Relaxed surfaces of CaBi2S2F4 (I4/mmm)

Miller indices refer to the conventional cell with roughly a = 3.9 Å, c = 19.5 Å. A slab's termination, or an adsorbate's site, needn't be the most stable one. Unless it was free, the lattice is the bulk crystal's, which may come from another functional.

A (114) slab (10 Bi, 5 Ca, 20 F and 10 S atoms), relaxed in r2SCAN with the first 17 atoms held:
45
Lattice="5.5238 0 0 2.7619 11.1599 0 0 0 26.4447" pbc="T T F"
S 5.524 0.963 11.307
F 1.381 3.847 11.361
F 4.143 3.847 11.361
Bi 2.762 1.714 11.735
Bi 5.524 8.302 12.31
F 4.143 6.169 12.684
F 6.905 6.169 12.684
S 2.762 9.054 12.738
Ca 5.524 4.325 13.222
S 5.524 10.756 13.707
F 1.381 2.48 13.761
F 4.143 2.48 13.761
Bi 5.524 0.347 14.135
Bi 2.762 6.935 14.71
F 1.381 4.802 15.084
F 4.143 4.802 15.084
S 5.524 7.686 15.137
Bi 2.762 0.156 7.824
S 5.524 0.521 7.79
F 4.132 8.687 7.936
F 6.916 8.687 7.936
Ca 5.524 7.011 8.626
S 2.762 2.48 8.855
F 1.287 5.182 9.026
F 4.237 5.182 9.026
Bi 5.524 3.132 9.497
Bi 2.762 9.526 9.494
S 5.524 10.431 10.247
F 4.135 7.508 10.325
F 6.913 7.508 10.325
Ca 2.762 5.684 10.774
Ca 2.762 2.965 15.671
F 1.389 1.142 16.119
F 4.135 1.142 16.119
S 2.762 9.378 16.197
Bi 5.524 5.517 16.947
Bi 5.524 10.283 16.951
F 1.287 3.467 17.419
F 4.237 3.467 17.419
S 2.762 6.169 17.589
Ca 5.524 1.638 17.819
F 4.154 11.122 18.508
F 6.894 11.122 18.508
Bi 2.762 8.493 18.621
S 5.524 8.128 18.655

A (101) slab (6 Bi, 3 Ca, 12 F and 6 S atoms), relaxed in r2SCAN with the first 9 atoms held:
27
Lattice="3.9059 0 0 -1.953 9.8916 0 0 0 25.9795" pbc="T T F"
F 0 0.924 11.339
Bi 1.953 2.56 11.668
S 1.953 5.328 12.226
F 0 7.811 12.726
Ca 1.953 9.12 12.99
F 1.953 0.539 13.254
S 0 3.022 13.754
Bi 0 5.789 14.311
F 1.953 7.425 14.64
F 0 1.904 7.518
Bi 1.953 3.444 8.068
S 1.953 6.204 8.244
F 0 8.784 8.867
Ca 0 0.125 9.145
F 1.953 1.447 9.336
S 0 3.87 9.845
Bi 0 6.763 10.084
F 1.953 8.292 10.689
F 0 0.057 15.29
Bi 1.953 1.587 15.895
S 1.953 4.479 16.135
F 0 6.902 16.643
Ca 1.953 8.224 16.834
F 0 9.457 17.113
S 0 2.145 17.735
Bi 0 4.905 17.911
F 1.953 6.446 18.461

A (001) slab (4 Bi, 2 Ca, 8 F and 4 S atoms), relaxed in r2SCAN with the first 8 atoms held:
18
Lattice="3.9059 0 0 0 3.9059 0 0 0 32.455" pbc="T T F"
F 1.953 0 12.715
F 0 1.953 12.715
Bi 1.953 1.953 14.384
S 0 0 15.248
S 1.953 1.953 17.207
Bi 0 0 18.071
F 1.953 0 19.74
F 0 1.953 19.74
S 0 0 7.416
Bi 1.953 1.953 8.394
F 1.953 0 10.049
F 0 1.953 10.049
Ca 0 0 11.378
Ca 1.953 1.953 21.077
F 1.953 0 22.406
F 0 1.953 22.406
Bi 0 0 24.061
S 1.953 1.953 25.039

A (110) slab (8 Bi, 4 Ca, 16 F and 8 S atoms), relaxed in r2SCAN with the first 14 atoms held:
36
Lattice="5.5238 0 0 -2.7619 9.6969 0 0 0 26.0676" pbc="T T F"
Ca 2.762 0 11.653
Bi 0 3.005 11.653
S 2.762 3.869 11.653
S 0 5.828 11.653
Bi 2.762 6.692 11.653
F 1.381 1.336 13.034
F 4.143 1.336 13.034
F -1.381 8.361 13.034
F 1.381 8.361 13.034
Ca 0 0 14.415
Bi 2.762 3.005 14.415
S 0 3.869 14.415
S 2.762 5.828 14.415
Bi 0 6.692 14.415
F 4.003 1.209 7.812
F -1.241 8.488 7.812
Ca 0 0 8.935
S 0.022 3.814 8.894
S 2.739 5.882 8.894
Bi 3.124 2.988 8.961
Bi -0.362 6.709 8.961
F 1.415 1.255 10.2
F 1.347 8.442 10.2
F 4.169 1.391 10.379
F -1.407 8.306 10.379
F 1.407 1.391 15.688
F 1.355 8.306 15.688
F 4.177 1.255 15.868
F -1.415 8.442 15.868
Ca 2.762 0 17.133
Bi 0.362 2.988 17.107
Bi 2.4 6.709 17.107
S 2.784 3.814 17.174
S -0.022 5.882 17.174
F 1.241 1.209 18.255
F 1.521 8.488 18.255
